Relaxed structures: I4/mmm In(101) on P21/m ZrTe3(101)

16 cells of In(101) on 3 of ZrTe3(101), with [35-3] along [010]; the film is strained by +0.0% and −2.5% in the plane and +2.2% along its normal. The learned potential PET-MAD placed the film on the substrate, for up to three pairs of terminations. DFT then relaxed up to 6 Å on each side of the interface, with the rest of the substrate held and the rest of the film rigid, and the same atoms of each slab alone.

The interface (80 In, 54 Te and 18 Zr atoms), relaxed in r2SCAN+rVV10:
152
Lattice="-11.915 0 0 -3.9717 -12.4797 0 0 0 40.32" pbc="T T F"
Te -10.921 -0.201 6.898
Te -6.95 -0.201 6.898
Te -2.978 -0.201 6.898
Te -12.905 -9.676 7.294
Te -8.933 -9.676 7.294
Te -4.961 -9.676 7.294
Te -12.906 -5.943 8.176
Te -8.934 -5.943 8.176
Te -4.962 -5.943 8.176
Zr -10.919 -8.091 8.717
Zr -6.947 -8.091 8.717
Zr -2.976 -8.091 8.717
Zr -12.908 -12.264 9.026
Zr -8.936 -12.264 9.026
Zr -4.965 -12.264 9.026
Te -10.923 -2.008 9.004
Te -6.951 -2.008 9.004
Te -2.98 -2.008 9.004
Te -14.894 -10.543 10.413
Te -10.922 -10.543 10.413
Te -6.95 -10.543 10.413
Te -12.9 -7.156 10.692
Te -8.929 -7.156 10.692
Te -4.957 -7.156 10.692
Te -10.923 -3.796 11.703
Te -6.952 -3.796 11.703
Te -2.98 -3.796 11.703
Te -8.936 -0.623 12.073
Te -4.965 -0.623 12.073
Te -0.993 -0.623 12.073
Te -12.908 -9.096 13.268
Te -8.936 -9.096 13.268
Te -4.965 -9.096 13.268
Zr -14.894 -11.311 13.368
Zr -10.922 -11.311 13.368
Zr -6.95 -11.311 13.368
Zr -12.908 -3.277 13.813
Zr -8.936 -3.277 13.813
Zr -4.965 -3.277 13.813
Te -10.922 -5.491 13.913
Te -6.95 -5.491 13.913
Te -2.979 -5.491 13.913
Te -10.919 -1.467 15.096
Te -6.955 -1.473 15.102
Te -2.983 -1.465 15.095
Te -8.936 -10.794 15.538
Te -4.962 -10.785 15.52
Te -12.906 -10.736 15.557
Te -6.977 -7.314 16.345
Te -2.986 -7.32 16.291
Te -10.894 -7.322 16.357
Te -12.908 -3.991 16.803
Te -8.934 -4.005 16.839
Te -4.959 -4.011 16.821
Te -8.925 -0.065 17.966
Te -0.983 -0.037 17.997
Zr -2.979 -2.218 18.131
Te -4.968 -0.04 18.052
Zr -6.929 -2.26 18.167
Zr -10.933 -2.244 18.157
Zr -4.974 -6.759 18.311
Zr -12.925 -6.734 18.294
Zr -8.942 -6.723 18.395
Te -2.999 -8.805 19.181
Te -6.941 -8.831 19.256
Te -11.013 -8.738 19.39
Te -2.972 -4.973 19.613
Te -10.97 -4.931 19.628
Te -6.894 -4.973 19.657
Te -1.016 -1.733 20.412
Te -8.91 -2.071 20.541
Te -4.954 -1.877 20.458
In -12.964 -11.21 20.663
In -8.674 -7.488 21.62
In -6.231 -9.744 22.047
In -3.194 -8.763 22.098
In -15.676 -11.828 22.238
In -12.069 -8.263 22.236
In -9.703 -10.288 22.44
In -2.563 -5.829 22.417
In -5.616 -6.737 22.549
In -11.255 -5.36 22.545
In -8.236 -4.416 22.465
In -7.09 -0.561 22.606
In -3.47 -0.023 22.552
In -5.228 -3.729 22.78
In -2.082 -2.966 22.978
In -10.843 -2.317 23.015
In -7.85 -8.326 24.684
In -14.381 -9.757 24.92
In -11.175 -9.074 25.183
In -5.909 -1.917 25.215
In -12.308 -12.059 25.348
In -5.743 -10.539 25.285
In -11.48 -0.306 25.33
In -8.955 -11.331 25.415
In -13.39 -6.727 25.357
In -10.057 -6.094 25.365
In -6.921 -5.246 25.37
In -8.985 -2.781 25.39
In -2.689 -1.173 25.398
In -4.649 -7.557 25.452
In -3.712 -4.4 25.474
In -12.268 -3.708 25.489
In -7.078 -11.881 28.07
In -3.851 -11.101 28.07
In -12.539 -10.321 28.07
In -9.312 -9.541 28.07
In -6.085 -8.761 28.07
In -2.858 -7.981 28.07
In -11.546 -7.201 28.07
In -8.319 -6.421 28.07
In -5.092 -5.641 28.07
In -1.865 -4.861 28.07
In -10.553 -4.081 28.07
In -7.326 -3.301 28.07
In -4.099 -2.521 28.07
In -0.872 -1.741 28.07
In -9.56 -0.961 28.07
In -6.333 -0.181 28.07
In -5.231 -12.386 30.754
In -13.919 -11.606 30.754
In -10.692 -10.827 30.754
In -7.465 -10.047 30.754
In -4.238 -9.267 30.754
In -12.926 -8.487 30.754
In -9.699 -7.707 30.754
In -6.472 -6.927 30.754
In -3.245 -6.147 30.754
In -11.933 -5.367 30.754
In -8.706 -4.587 30.754
In -5.479 -3.807 30.754
In -2.252 -3.027 30.754
In -10.94 -2.247 30.754
In -7.713 -1.467 30.754
In -4.486 -0.687 30.754
In -12.071 -12.085 33.487
In -8.844 -11.305 33.487
In -5.617 -10.525 33.487
In -14.305 -9.745 33.487
In -11.078 -8.965 33.487
In -7.851 -8.185 33.487
In -4.624 -7.405 33.487
In -13.312 -6.625 33.487
In -10.085 -5.845 33.487
In -6.858 -5.065 33.487
In -3.631 -4.285 33.487
In -12.319 -3.505 33.487
In -9.092 -2.725 33.487
In -5.865 -1.945 33.487
In -2.638 -1.165 33.487
In -11.326 -0.385 33.487

The slab of P21/m ZrTe3(101) alone (54 Te and 18 Zr atoms), relaxed in r2SCAN+rVV10:
72
Lattice="-11.915 0 0 -3.9717 -12.4797 0 0 0 26.88" pbc="T T F"
Te -10.921 -0.201 6.749
Te -6.95 -0.201 6.749
Te -2.978 -0.201 6.749
Te -12.905 -9.676 7.146
Te -8.933 -9.676 7.146
Te -4.961 -9.676 7.146
Te -12.906 -5.943 8.028
Te -8.934 -5.943 8.028
Te -4.962 -5.943 8.028
Zr -10.919 -8.091 8.569
Zr -6.947 -8.091 8.569
Zr -2.976 -8.091 8.569
Zr -12.908 -12.264 8.877
Zr -8.936 -12.264 8.877
Zr -4.965 -12.264 8.877
Te -10.923 -2.008 8.855
Te -6.951 -2.008 8.855
Te -2.98 -2.008 8.855
Te -14.894 -10.543 10.265
Te -10.922 -10.543 10.265
Te -6.95 -10.543 10.265
Te -12.9 -7.156 10.544
Te -8.929 -7.156 10.544
Te -4.957 -7.156 10.544
Te -10.923 -3.796 11.554
Te -6.952 -3.796 11.554
Te -2.98 -3.796 11.554
Te -8.936 -0.623 11.925
Te -4.965 -0.623 11.925
Te -0.993 -0.623 11.925
Te -12.908 -9.096 13.12
Te -8.936 -9.096 13.12
Te -4.965 -9.096 13.12
Zr -14.894 -11.311 13.22
Zr -10.922 -11.311 13.22
Zr -6.95 -11.311 13.22
Zr -12.908 -3.277 13.665
Zr -8.936 -3.277 13.665
Zr -4.965 -3.277 13.665
Te -10.922 -5.491 13.765
Te -6.95 -5.491 13.765
Te -2.979 -5.491 13.765
Te -10.923 -1.464 14.953
Te -6.951 -1.464 14.953
Te -2.98 -1.464 14.953
Te -12.908 -10.746 15.335
Te -8.936 -10.746 15.335
Te -4.964 -10.746 15.335
Te -10.924 -7.425 16.413
Te -6.952 -7.425 16.413
Te -2.98 -7.424 16.412
Te -12.909 -4.035 16.643
Te -8.938 -4.035 16.643
Te -4.966 -4.035 16.643
Zr -10.923 -2.31 17.999
Zr -6.952 -2.31 17.999
Zr -2.98 -2.31 17.999
Te -8.936 -0.095 18.038
Te -4.965 -0.095 18.037
Te -0.993 -0.095 18.038
Zr -12.908 -6.463 18.375
Zr -8.937 -6.463 18.375
Zr -4.965 -6.463 18.375
Te -10.922 -8.65 18.884
Te -6.95 -8.65 18.883
Te -2.978 -8.651 18.882
Te -10.923 -4.886 19.791
Te -6.951 -4.886 19.791
Te -2.979 -4.886 19.792
Te -8.939 -1.867 20.137
Te -4.967 -1.867 20.137
Te -0.996 -1.867 20.137

The strained slab of I4/mmm In(101) alone (80 In atoms), relaxed in r2SCAN+rVV10:
80
Lattice="-11.915 0 0 -3.9717 -12.4797 0 0 0 24" pbc="T T F"
In -5.295 -12.388 6.529
In -13.987 -11.621 6.532
In -10.763 -10.842 6.53
In -7.528 -10.042 6.53
In -4.303 -9.27 6.531
In -12.997 -8.499 6.528
In -9.77 -7.722 6.529
In -6.534 -6.922 6.529
In -3.311 -6.148 6.529
In -12.003 -5.38 6.527
In -8.777 -4.603 6.529
In -5.539 -3.8 6.531
In -2.314 -3.028 6.53
In -11.008 -2.26 6.528
In -7.782 -1.485 6.529
In -4.548 -0.681 6.529
In -12.13 -12.076 9.274
In -8.899 -11.284 9.274
In -5.673 -10.51 9.274
In -14.363 -9.733 9.274
In -11.137 -8.956 9.273
In -7.905 -8.165 9.273
In -4.68 -7.389 9.274
In -13.37 -6.614 9.272
In -10.144 -5.837 9.273
In -6.913 -5.045 9.273
In -3.688 -4.269 9.274
In -12.377 -3.495 9.274
In -9.151 -2.718 9.273
In -5.921 -1.925 9.274
In -2.695 -1.149 9.274
In -11.383 -0.376 9.274
In -7.043 -11.788 11.998
In -3.816 -11.008 11.998
In -12.504 -10.228 11.998
In -9.277 -9.448 11.998
In -6.05 -8.668 11.998
In -2.823 -7.888 11.998
In -11.511 -7.108 11.998
In -8.284 -6.328 11.998
In -5.058 -5.548 11.998
In -1.831 -4.768 11.998
In -10.518 -3.988 11.998
In -7.292 -3.208 11.998
In -4.065 -2.428 11.998
In -0.838 -1.648 11.998
In -9.526 -0.868 11.998
In -6.299 -0.088 11.998
In -5.196 -12.293 14.682
In -13.884 -11.513 14.682
In -10.657 -10.733 14.682
In -7.43 -9.953 14.682
In -4.203 -9.173 14.682
In -12.891 -8.393 14.682
In -9.664 -7.613 14.682
In -6.437 -6.833 14.682
In -3.211 -6.053 14.682
In -11.899 -5.274 14.682
In -8.672 -4.493 14.682
In -5.444 -3.713 14.682
In -2.218 -2.933 14.682
In -10.906 -2.153 14.682
In -7.679 -1.373 14.682
In -4.452 -0.594 14.682
In -12.036 -11.992 17.415
In -8.809 -11.212 17.415
In -5.583 -10.432 17.415
In -14.271 -9.652 17.415
In -11.044 -8.872 17.415
In -7.817 -8.092 17.415
In -4.59 -7.312 17.415
In -13.278 -6.532 17.415
In -10.051 -5.752 17.415
In -6.824 -4.972 17.415
In -3.597 -4.192 17.415
In -12.285 -3.412 17.415
In -9.058 -2.632 17.415
In -5.831 -1.852 17.415
In -2.604 -1.072 17.415
In -11.292 -0.292 17.415
